Relaxed point defects in MgZn3S4 (P-43m)

Each is one defect in a periodic cell, named by the atoms that it adds and removes. Nearby atoms may have rearranged, and its site needn't be the most stable one. Unless it was free, the lattice is the bulk crystal's, which may come from another functional.

P in place of one S atom (Mg12PS47Zn36, atomic moments summing to 0.5 μB), relaxed in r2SCAN:
96
Lattice="5.4582 10.9164 5.4582 5.4582 5.4582 -10.9164 -5.4582 10.9164 -5.4582" pbc="T T T"
Zn 0.009 13.638 -13.627
S 4.068 12.306 -12.305
S 1.404 14.957 -12.295
S 4.056 23.228 -12.316
Zn 2.711 8.212 -10.919
Mg 0.002 10.927 -10.908
Zn 2.738 13.637 -10.911
Mg 0.009 16.385 -10.929
Zn 2.722 19.103 -10.929
S 4.024 9.546 -9.515
S 1.404 12.323 -9.516
S -1.39 14.987 -9.533
S 4.065 14.971 -9.514
S 1.401 17.778 -9.517
S 4.052 20.436 -9.529
Zn 2.715 5.466 -8.175
Zn 0 8.191 -8.186
Zn 5.391 8.159 -8.215
Zn -2.719 10.926 -8.199
Zn 2.708 10.93 -8.173
Zn 5.46 13.639 -8.184
Zn 0.01 13.662 -8.208
Zn 2.728 16.374 -8.193
Zn 5.449 19.107 -8.196
Zn 2.725 21.829 -8.19
S 6.838 9.503 -6.873
S -1.372 12.319 -6.892
S 4.057 12.315 -6.852
S 1.399 14.98 -6.859
S 6.861 14.978 -6.853
S 4.058 17.772 -6.861
S 1.394 20.434 -6.857
S 6.84 20.446 -6.868
S 4.051 23.226 -6.856
S 4.024 6.859 -6.83
S 1.383 9.529 -6.847
Zn 2.728 2.732 -5.457
Mg 0.006 5.469 -5.455
Mg 5.457 10.913 -5.461
Zn -2.75 13.621 -5.519
Zn 2.725 13.646 -5.46
Zn 8.196 13.652 -5.454
Mg -0.001 16.374 -5.46
Mg 5.457 16.379 -5.457
Mg 10.882 16.369 -5.488
Zn 2.726 19.101 -5.463
Zn -2.713 8.181 -5.448
Zn 2.709 8.203 -5.448
Mg -0.014 10.927 -5.449
S 1.4 6.865 -4.055
S -1.377 9.497 -4.054
S 4.058 9.522 -4.06
S 1.399 12.319 -4.057
S 6.861 12.318 -4.065
S -1.41 14.967 -4.077
S 4.059 14.977 -4.063
S 1.394 17.779 -4.053
S 6.857 17.779 -4.062
S 4.059 20.43 -4.067
P -3.967 12.4 -3.968
S 9.534 14.992 -4.041
Zn -0.001 2.755 -2.743
Zn -2.729 5.465 -2.728
Zn 2.741 5.471 -2.75
Zn 0.006 8.176 -2.718
Zn 5.456 8.187 -2.733
Zn -2.732 10.885 -2.733
Zn 2.724 10.915 -2.73
Zn -0.012 13.642 -2.735
Zn 5.452 13.641 -2.732
Zn -2.733 16.36 -2.732
Zn 2.725 16.372 -2.732
Zn 0.002 19.111 -2.718
S 1.404 4.087 -1.431
S 4.062 6.856 -1.401
S 1.401 9.513 -1.393
S -1.391 12.312 -1.39
S 4.054 12.314 -1.399
S 1.387 14.976 -1.406
S 6.847 14.97 -1.397
S 4.058 17.769 -1.406
S 1.415 20.452 -1.38
Mg 0.006 5.444 0.006
Zn 2.732 8.181 0.001
Mg 0.002 10.911 0.003
Mg 5.459 10.921 -0.001
Zn 2.72 13.648 -0.008
Mg 0.002 16.376 0.002
S 1.402 6.854 1.402
S 4.062 9.52 1.403
S 1.397 12.318 1.398
S 6.852 12.321 1.4
S 4.049 14.986 1.384
S 1.398 17.776 1.398
Zn 2.727 10.923 2.728
S 4.06 12.34 4.062

Sb in place of one S atom (Mg6S23SbZn18, charge +1, atomic moments summing to 1.1 μB), relaxed in r2SCAN:
48
Lattice="-5.4582 -5.4582 5.4582 -5.4582 5.4582 5.4582 -5.4582 0 -10.9164" pbc="T T T"
S -6.891 -1.416 -9.464
S -9.521 -1.391 -6.839
S -6.942 1.39 -6.771
Zn -7.941 -2.607 -5.642
Mg -5.427 0.042 -5.462
Mg -10.925 0.008 -5.437
Zn -8.236 2.735 -5.406
Sb -9.481 -3.982 -4.008
S -6.805 -1.362 -4.048
S -9.514 1.388 -4.049
Zn -10.85 2.745 -2.762
Zn -8.181 0.014 -2.721
Zn -2.732 0.013 -2.744
Zn -5.408 2.7 -2.7
Zn -11.149 -2.629 -2.583
S -12.213 1.389 -1.462
S -6.817 -4.015 -1.369
S -14.963 -1.396 -1.4
S -9.518 -1.386 -1.396
S -4.033 -1.379 -1.384
S -6.845 1.402 -1.397
S -9.488 4.06 -1.379
Zn -8.192 -2.693 0.022
Mg -10.874 0.026 0.02
Mg -5.453 0.005 0.002
Zn -8.143 2.712 0.034
S -9.493 -4.048 1.396
S -12.24 -1.452 1.375
S -6.857 -1.37 1.406
S -9.495 1.418 1.418
S -4.054 1.402 1.395
S -6.84 4.07 1.417
Zn -5.464 -2.696 2.723
Zn -2.752 0.032 2.743
Zn -5.446 2.713 2.718
Zn -10.866 2.756 2.734
Zn -8.174 0.021 2.75
Zn -13.356 -0.208 2.915
S -6.895 -3.996 4.041
S -9.519 -1.374 4.067
S -6.847 1.421 4.078
Mg -5.728 5.249 5.238
Zn -8.211 -2.692 5.479
Mg -10.895 0.005 5.49
Zn -8.21 2.711 5.475
S -6.921 -1.333 6.871
S -9.542 1.426 6.881
Zn -8.217 0.063 8.203

Sb in place of one S atom (Mg6S23SbZn18, charge +3), loosely relaxed in r2SCAN:
48
Lattice="-5.4582 -5.4582 5.4582 -5.4582 5.4582 5.4582 -5.4582 0 -10.9164" pbc="T T T"
S -6.684 -1.079 -9.413
S -7.083 1.466 -6.665
Zn -7.914 -2.391 -5.73
Mg -10.921 0.037 -5.364
Mg -5.543 0.16 -5.391
Zn -8.32 2.847 -5.328
S -12.319 -1.381 -4.013
S -6.843 -1.374 -4.022
S -9.546 1.45 -3.972
Sb -10.134 -4.971 -3.748
Zn -2.739 0.196 -2.813
Zn -13.611 0.015 -2.698
Zn -8.236 0.009 -2.696
Zn -10.914 2.734 -2.708
Zn -11.131 -2.808 -2.612
S -9.637 4.489 -1.646
S -9.532 -1.472 -1.47
S -3.954 -1.334 -1.445
S -12.28 1.438 -1.367
S -6.834 1.43 -1.419
S -6.717 -3.973 -1.348
Zn -8.17 -2.656 -0.022
Mg -10.82 -0.005 -0.05
Mg -5.449 -0.028 -0.041
Zn -7.841 2.525 0.284
S -4.011 1.365 1.288
S -9.493 -3.978 1.358
S -12.164 -1.443 1.367
S -6.83 -1.375 1.395
S -9.466 1.412 1.388
S -6.772 4.136 1.485
Zn -5.238 2.684 2.621
Zn -5.475 -2.704 2.736
Zn -8.135 0.004 2.736
Zn -10.833 2.763 2.675
Zn -10.798 -2.712 2.779
Zn -2.833 0.133 2.829
Zn -13.038 -0.267 3.022
S -6.761 1.483 4.048
S -6.797 -4.046 4.092
S -4.115 -1.356 4.083
S -9.456 -1.347 4.095
Mg -6.353 4.553 4.539
Zn -8.435 2.464 5.235
Zn -8.122 -2.69 5.464
Mg -10.811 0.039 5.526
S -9.459 1.461 6.934
S -9.526 -1.369 9.495

Sb in place of one S atom (Mg6S23SbZn18, charge +2, atomic moments summing to 0.5 μB), relaxed in r2SCAN:
48
Lattice="-5.4582 -5.4582 5.4582 -5.4582 5.4582 5.4582 -5.4582 0 -10.9164" pbc="T T T"
S -9.58 -1.457 -6.754
S -7.08 1.394 -6.757
Zn -7.915 -2.552 -5.645
Mg -5.473 0.101 -5.528
Mg -10.95 0.009 -5.387
Zn -8.286 2.771 -5.358
S -6.78 -1.372 -4.079
S -9.55 1.415 -3.997
Sb -9.649 -4.394 -3.691
Zn -10.975 2.806 -2.858
Zn -8.195 -0.016 -2.758
Zn -2.737 0.018 -2.751
Zn -13.686 0.065 -2.674
Zn -11.269 -2.639 -2.555
S -9.635 4.613 -1.961
S -9.492 -1.486 -1.488
S -4.014 -1.377 -1.412
S -12.214 1.419 -1.418
S -6.838 1.392 -1.447
S -6.657 -3.983 -1.32
S -14.991 -1.358 -1.341
Mg -10.787 -0.015 -0.08
Zn -8.157 -2.724 -0.008
Mg -5.441 -0.028 -0.026
Zn -7.833 2.452 0.281
S -9.46 -4.096 1.333
S -12.106 -1.511 1.29
S -6.856 -1.382 1.381
S -1.603 -1.434 1.411
S -9.485 1.388 1.393
S -4.112 1.389 1.413
S -6.802 4.079 1.442
Zn -10.79 -2.8 2.715
Zn -5.487 -2.711 2.718
Zn -12.944 -0.058 2.746
Zn -10.819 2.783 2.71
Zn -8.153 -0.03 2.763
Zn -2.864 -0.011 2.771
Zn -5.422 2.711 2.785
S -6.941 -3.977 4.023
S -9.507 -1.417 4.056
S -6.852 1.392 4.082
Mg -5.866 5.221 5.213
Zn -8.272 2.645 5.436
Zn -8.241 -2.73 5.509
Mg -10.825 -0.034 5.508
S -6.961 -1.345 6.89
S -9.545 1.406 6.917

Sb in place of one S atom (Mg12S47SbZn36, charge -1), relaxed in r2SCAN:
96
Lattice="5.4582 10.9164 5.4582 5.4582 5.4582 -10.9164 -5.4582 10.9164 -5.4582" pbc="T T T"
Zn 0.021 13.674 -13.633
S 1.427 14.927 -12.26
Mg 0.023 16.412 -10.968
Zn 2.741 8.209 -10.907
Mg 0.003 10.929 -10.932
Zn 2.752 13.611 -10.904
Zn 2.729 19.133 -10.936
S -1.373 15.012 -9.561
S 3.991 9.589 -9.5
S 1.394 12.318 -9.537
S 4.072 14.976 -9.517
S 1.401 17.799 -9.532
S 4.061 20.47 -9.519
Zn 2.745 5.492 -8.174
Zn 0.009 8.206 -8.186
Zn -2.708 10.948 -8.173
Zn 2.68 10.949 -8.168
Zn 5.458 13.638 -8.186
Zn 0.025 13.678 -8.247
Zn 2.738 16.398 -8.214
Zn 5.451 19.132 -8.201
Zn 2.726 21.859 -8.187
Zn 5.392 8.271 -8.124
S -1.333 12.355 -6.925
S 1.413 15 -6.888
S 6.853 14.981 -6.862
S 4.071 17.787 -6.868
S 6.854 20.448 -6.866
S 1.399 20.456 -6.858
S 4.059 23.245 -6.855
S 3.995 6.898 -6.798
S 1.36 9.554 -6.834
S 6.852 9.605 -6.792
S 4.042 12.335 -6.848
Zn 2.735 2.748 -5.456
Mg -0.011 5.469 -5.459
Zn -2.657 13.729 -5.528
Zn 2.713 13.672 -5.462
Mg 0.036 16.414 -5.496
Mg 5.464 16.387 -5.464
Zn 2.762 19.141 -5.472
Zn -2.71 8.215 -5.443
Zn 2.676 8.22 -5.436
Mg -0.046 10.953 -5.437
Mg 5.424 10.955 -5.424
Zn 8.149 13.625 -5.444
S 1.383 6.861 -4.069
Sb -4.115 12.287 -4.121
S 1.388 12.342 -4.06
S 4.061 14.996 -4.064
S -1.329 15.064 -4.066
S 1.436 17.788 -4.101
S 6.856 17.784 -4.063
S 4.079 20.455 -4.066
S -1.341 9.47 -4.035
S 4.033 9.543 -4.047
S 6.818 12.33 -4.025
S 9.455 14.928 -4.04
Zn 2.752 5.491 -2.784
Zn 0.016 19.084 -2.771
Zn 0.023 2.75 -2.718
Zn -2.729 5.473 -2.734
Zn 0.014 8.153 -2.71
Zn 5.46 8.215 -2.746
Zn -2.671 10.875 -2.673
Zn 2.705 10.941 -2.724
Zn -0.017 13.675 -2.73
Zn 5.446 13.682 -2.698
Zn -2.722 16.37 -2.724
Zn 2.734 16.4 -2.735
S 1.424 4.133 -1.47
S 1.423 20.386 -1.465
S -1.38 6.827 -1.383
S 4.072 6.878 -1.42
S 1.402 9.517 -1.39
S 4.051 12.328 -1.388
S 1.401 15.013 -1.4
S 6.854 14.998 -1.385
S -1.397 17.8 -1.4
S 4.068 17.786 -1.404
S -1.341 12.342 -1.344
Mg 0.021 5.422 0.017
Zn 2.733 8.18 -0.003
Mg 0.017 10.914 0.014
Mg 5.456 10.929 0.004
Zn 2.719 13.675 -0.008
Mg 0 16.405 -0.003
S 1.402 6.858 1.4
S 4.056 9.523 1.392
S 1.385 12.344 1.382
S 6.861 12.324 1.395
S 4.058 14.988 1.395
S 1.402 17.794 1.396
Zn 2.699 10.936 2.697
S 4.005 12.339 3.999
Mg 5.299 10.757 5.295

Sb in place of one S atom (Mg12S47SbZn36, atomic moments summing to 0.5 μB), relaxed in r2SCAN:
96
Lattice="5.4582 10.9164 5.4582 5.4582 5.4582 -10.9164 -5.4582 10.9164 -5.4582" pbc="T T T"
Zn 0.029 13.649 -13.618
S 1.423 14.903 -12.232
Zn 2.701 8.223 -10.911
Mg -0.002 10.931 -10.925
Zn 2.786 13.604 -10.864
Mg 0.018 16.4 -10.95
Zn 2.718 19.115 -10.937
S -1.381 15.002 -9.557
S 3.972 9.603 -9.517
S 1.4 12.315 -9.526
S 4.089 14.981 -9.498
S 1.396 17.79 -9.529
S 4.049 20.45 -9.537
Zn 2.709 5.491 -8.173
Zn -0.014 8.209 -8.193
Zn -2.708 10.954 -8.204
Zn 0.047 13.696 -8.246
Zn 5.48 13.65 -8.166
Zn 2.737 16.396 -8.207
Zn 5.442 19.126 -8.204
Zn 2.728 21.839 -8.193
Zn 5.257 8.276 -8.117
Zn 2.687 10.965 -8.141
S -1.317 12.337 -6.944
S 1.411 15.006 -6.872
S 4.065 17.785 -6.867
S 1.394 20.451 -6.862
S 6.841 20.453 -6.873
S 4.054 23.239 -6.861
S 3.974 6.875 -6.783
S 1.363 9.544 -6.843
S 6.837 9.549 -6.847
S 4.061 12.339 -6.839
S 6.876 14.993 -6.846
Zn -2.653 13.736 -5.66
Mg 10.723 16.211 -5.65
Zn 2.723 2.751 -5.474
Mg -0.008 5.471 -5.462
Zn 2.716 13.669 -5.462
Mg 0.019 16.397 -5.471
Mg 5.457 16.387 -5.465
Zn 2.732 19.122 -5.477
Zn -2.7 8.191 -5.43
Zn 2.673 8.234 -5.419
Mg -0.029 10.942 -5.442
Mg 5.447 10.936 -5.444
Zn 8.175 13.629 -5.445
S 1.393 6.857 -4.063
S 4.047 9.544 -4.052
S 1.391 12.332 -4.065
S -1.382 15.009 -4.083
S 4.056 14.993 -4.068
S 1.414 17.784 -4.075
S 6.844 17.79 -4.063
S 4.056 20.45 -4.076
S -1.313 9.445 -4.039
S 6.841 12.323 -4.048
Sb -4.011 12.369 -4.016
S 9.498 14.962 -4.021
Zn 0.01 2.768 -2.757
Zn 2.779 5.508 -2.776
Zn -2.731 5.473 -2.732
Zn 0.055 8.147 -2.676
Zn 5.459 8.21 -2.744
Zn 2.713 10.936 -2.727
Zn -0.017 13.656 -2.743
Zn 5.439 13.662 -2.731
Zn 2.727 16.381 -2.731
Zn 0.018 19.09 -2.741
Zn -2.64 10.743 -2.643
S 1.405 4.147 -1.487
S -1.379 6.833 -1.383
S 4.081 6.881 -1.401
S 1.421 9.523 -1.373
S -1.371 12.315 -1.374
S 4.051 12.325 -1.396
S 1.382 14.993 -1.41
S 6.839 14.99 -1.405
S -1.395 17.785 -1.399
S 4.058 17.781 -1.405
S 1.44 20.425 -1.418
Mg 0.019 5.443 0.017
Zn 2.754 8.192 0.018
Mg 0.017 10.917 0.013
Mg 5.455 10.929 -0.002
Zn 2.714 13.667 -0.019
Mg 0.001 16.389 -0.001
S 1.406 6.865 1.403
S 4.073 9.534 1.416
S 1.391 12.34 1.389
S 6.856 12.332 1.387
S 4.044 14.995 1.381
S 1.397 17.785 1.395
Zn 2.729 5.458 2.725
Zn 2.708 10.943 2.706
S 4.03 12.373 4.026
